Relaxed structures: Fm-3m K2O(111) on Fd-3m Si(110)

5 cells of K2O(111) on 4 of Si(110), with [1-21] along [1-10]; the film is strained by −0.9% and −2.9% in the plane and +2.4% along its normal. The learned potential PET-MAD placed the film on the substrate, for up to three pairs of terminations. DFT then relaxed up to 6 Å on each side of the interface, with the rest of the substrate held and the rest of the film rigid, and the same atoms of each slab alone.

The interface (8 H, 50 K, 25 O and 96 Si atoms), relaxed in r2SCAN+rVV10:
179
Lattice="-7.6806 0 0 -3.8403 -10.862 0 0 0 56" pbc="T T F"
H -7.673 -8.639 6.744
H -3.832 -8.639 6.744
H -9.589 -6.282 6.744
H -5.749 -6.282 6.744
H -7.673 -3.208 6.744
H -3.832 -3.208 6.744
H -5.749 -0.851 6.744
H -1.909 -0.851 6.744
Si -9.593 -10.842 7.96
Si -5.753 -10.842 7.96
Si -7.672 -9.507 7.961
Si -3.832 -9.507 7.961
Si -5.753 -5.411 7.96
Si -1.913 -5.411 7.96
Si -7.672 -4.076 7.961
Si -3.832 -4.076 7.961
Si -7.675 -8.139 9.86
Si -3.834 -8.139 9.86
Si -9.594 -6.785 9.859
Si -5.754 -6.785 9.859
Si -7.675 -2.708 9.86
Si -3.835 -2.708 9.86
Si -5.754 -1.354 9.859
Si -1.913 -1.354 9.859
Si -9.598 -10.858 11.774
Si -5.758 -10.858 11.774
Si -7.677 -9.503 11.773
Si -3.836 -9.503 11.773
Si -9.598 -5.427 11.774
Si -5.758 -5.427 11.774
Si -7.677 -4.072 11.773
Si -3.836 -4.072 11.773
Si -7.681 -8.146 13.687
Si -3.84 -8.146 13.687
Si -9.601 -6.789 13.687
Si -5.76 -6.789 13.687
Si -7.681 -2.716 13.687
Si -3.84 -2.716 13.687
Si -5.76 -1.358 13.687
Si -1.92 -1.358 13.687
Si -7.681 -9.504 15.607
Si -3.84 -9.504 15.607
Si -5.76 -5.431 15.607
Si -1.92 -5.431 15.607
Si -7.681 -4.073 15.607
Si -3.84 -4.073 15.607
Si -5.76 0 15.607
Si -1.92 0 15.607
Si -7.681 -8.146 17.528
Si -3.84 -8.146 17.528
Si -9.601 -6.789 17.528
Si -5.76 -6.789 17.528
Si -7.681 -2.716 17.528
Si -3.84 -2.716 17.528
Si -5.76 -1.358 17.528
Si -1.92 -1.358 17.528
Si -7.681 -9.504 19.448
Si -3.84 -9.504 19.448
Si -5.76 -5.431 19.448
Si -1.92 -5.431 19.448
Si -7.681 -4.073 19.448
Si -3.84 -4.073 19.448
Si -5.76 0 19.448
Si -1.92 0 19.448
Si -7.681 -8.146 21.368
Si -3.84 -8.146 21.368
Si -9.601 -6.789 21.368
Si -5.76 -6.789 21.368
Si -7.681 -2.716 21.368
Si -3.84 -2.716 21.368
Si -5.76 -1.358 21.368
Si -1.92 -1.358 21.368
Si -7.681 -9.504 23.288
Si -3.84 -9.504 23.288
Si -5.76 -5.431 23.288
Si -1.92 -5.431 23.288
Si -7.681 -4.073 23.288
Si -3.84 -4.073 23.288
Si -5.76 0 23.288
Si -1.92 0 23.288
Si -7.684 -8.134 25.199
Si -3.849 -8.134 25.199
Si -9.607 -6.772 25.234
Si -5.766 -6.763 25.244
Si -7.687 -2.702 25.197
Si -3.848 -2.704 25.202
Si -5.767 -1.335 25.238
Si -1.929 -1.336 25.241
Si -7.689 -9.506 27.125
Si -3.851 -9.507 27.124
Si -7.688 -4.082 27.115
Si -3.842 -4.072 27.133
Si -9.604 -5.447 27.19
Si -5.761 -5.441 27.211
Si -5.768 -0.006 27.194
Si -1.927 -0.015 27.206
Si -7.726 -2.272 28.543
Si -7.736 -7.695 28.559
Si -3.89 -7.701 28.564
Si -3.866 -2.273 28.592
Si -9.656 -6.58 29.302
Si -5.81 -6.596 29.315
Si -5.81 -1.166 29.283
Si -1.941 -1.153 29.325
K -4.141 -9.496 31.944
K -4.047 -5.059 31.996
K -7.958 -2.915 32.065
K -7.935 -7.169 32.19
K -4.072 -0.67 32.158
O -2.869 -7.218 33.343
O -2.872 -2.88 33.33
O -6.713 -9.38 33.364
O -6.739 -5.027 33.391
O -6.734 -0.711 33.357
K -9.297 -9.386 34.126
K -5.389 -7.216 34.098
K -5.421 -2.886 34.115
K -1.573 -0.699 34.144
K -9.286 -5.031 34.173
K -6.742 -9.373 36.023
K -2.906 -7.214 36.034
K -6.733 -5.046 36.039
K -2.91 -2.856 36.028
K -6.735 -0.703 36.03
O -9.306 -9.381 37.023
O -5.457 -7.212 37.029
O -9.31 -5.037 37.027
O -5.457 -2.864 37.027
O -1.623 -0.696 37.022
K -4.18 -9.383 37.929
K -8.02 -7.21 37.929
K -4.18 -5.038 37.929
K -8.02 -2.865 37.929
K -4.18 -0.693 37.929
K -9.31 -9.383 39.78
K -5.47 -7.211 39.78
K -9.31 -5.038 39.78
K -5.47 -2.866 39.78
K -1.63 -0.693 39.78
O -4.186 -9.383 40.729
O -8.026 -7.211 40.729
O -4.186 -5.038 40.729
O -8.026 -2.866 40.729
O -4.186 -0.693 40.729
K -6.74 -9.383 41.672
K -2.9 -7.21 41.672
K -6.74 -5.038 41.672
K -2.9 -2.865 41.672
K -6.74 -0.693 41.672
K -4.19 -9.383 43.522
K -8.03 -7.211 43.522
K -4.19 -5.038 43.522
K -8.03 -2.866 43.522
K -4.19 -0.693 43.522
O -6.749 -9.384 44.448
O -2.909 -7.212 44.448
O -6.749 -5.039 44.448
O -2.909 -2.867 44.448
O -6.749 -0.695 44.448
K -9.316 -9.383 45.4
K -5.475 -7.211 45.4
K -9.316 -5.039 45.4
K -5.475 -2.866 45.4
K -1.635 -0.694 45.4
K -6.779 -9.381 47.244
K -2.938 -7.209 47.244
K -6.779 -5.037 47.244
K -2.938 -2.864 47.244
K -6.779 -0.692 47.244
O -9.337 -9.381 48.182
O -5.497 -7.209 48.182
O -9.337 -5.036 48.182
O -5.497 -2.864 48.182
O -1.656 -0.692 48.182
K -4.226 -9.384 49.261
K -8.066 -7.212 49.261
K -4.226 -5.039 49.261
K -8.066 -2.867 49.261
K -4.226 -0.694 49.261

The strained slab of Fm-3m K2O(111) alone (50 K and 25 O atoms), relaxed in r2SCAN+rVV10:
75
Lattice="-7.6806 0 0 -3.8403 -10.862 0 0 0 30.24" pbc="T T F"
K -4.163 -9.384 6.631
K -8.002 -7.211 6.631
K -4.16 -5.039 6.632
K -8.004 -2.866 6.63
K -4.16 -0.694 6.632
O -6.735 -9.383 7.656
O -2.894 -7.21 7.656
O -6.735 -5.038 7.655
O -2.894 -2.866 7.657
O -6.735 -0.693 7.656
K -9.291 -9.383 8.591
K -5.45 -7.21 8.591
K -9.29 -5.038 8.594
K -5.452 -2.866 8.59
K -1.609 -0.693 8.594
K -6.759 -9.38 10.435
K -2.919 -7.209 10.436
K -6.758 -5.036 10.436
K -2.92 -2.863 10.435
K -6.757 -0.691 10.436
O -9.318 -9.38 11.378
O -5.478 -7.207 11.378
O -9.318 -5.035 11.379
O -5.478 -2.863 11.378
O -1.637 -0.69 11.379
K -4.198 -9.379 12.326
K -8.038 -7.207 12.326
K -4.198 -5.034 12.326
K -8.038 -2.862 12.326
K -4.198 -0.689 12.326
K -9.328 -9.379 14.176
K -5.488 -7.207 14.176
K -9.328 -5.035 14.176
K -5.488 -2.862 14.176
K -1.648 -0.69 14.176
O -4.204 -9.379 15.126
O -8.044 -7.207 15.126
O -4.204 -5.035 15.126
O -8.044 -2.862 15.126
O -4.204 -0.69 15.126
K -6.758 -9.379 16.068
K -2.918 -7.207 16.068
K -6.758 -5.034 16.068
K -2.918 -2.862 16.068
K -6.758 -0.689 16.068
K -4.208 -9.379 17.918
K -8.048 -7.207 17.918
K -4.208 -5.035 17.918
K -8.048 -2.862 17.918
K -4.208 -0.69 17.918
O -6.767 -9.38 18.844
O -2.927 -7.208 18.844
O -6.767 -5.036 18.844
O -2.927 -2.863 18.844
O -6.767 -0.691 18.844
K -9.334 -9.38 19.797
K -5.493 -7.207 19.797
K -9.334 -5.035 19.797
K -5.493 -2.862 19.797
K -1.653 -0.69 19.797
K -6.796 -9.378 21.64
K -2.956 -7.205 21.64
K -6.796 -5.033 21.64
K -2.956 -2.861 21.64
K -6.797 -0.688 21.64
O -9.355 -9.377 22.578
O -5.514 -7.205 22.578
O -9.355 -5.033 22.578
O -5.514 -2.86 22.578
O -1.674 -0.688 22.578
K -4.244 -9.38 23.658
K -8.084 -7.208 23.658
K -4.244 -5.035 23.658
K -8.084 -2.863 23.658
K -4.244 -0.691 23.658
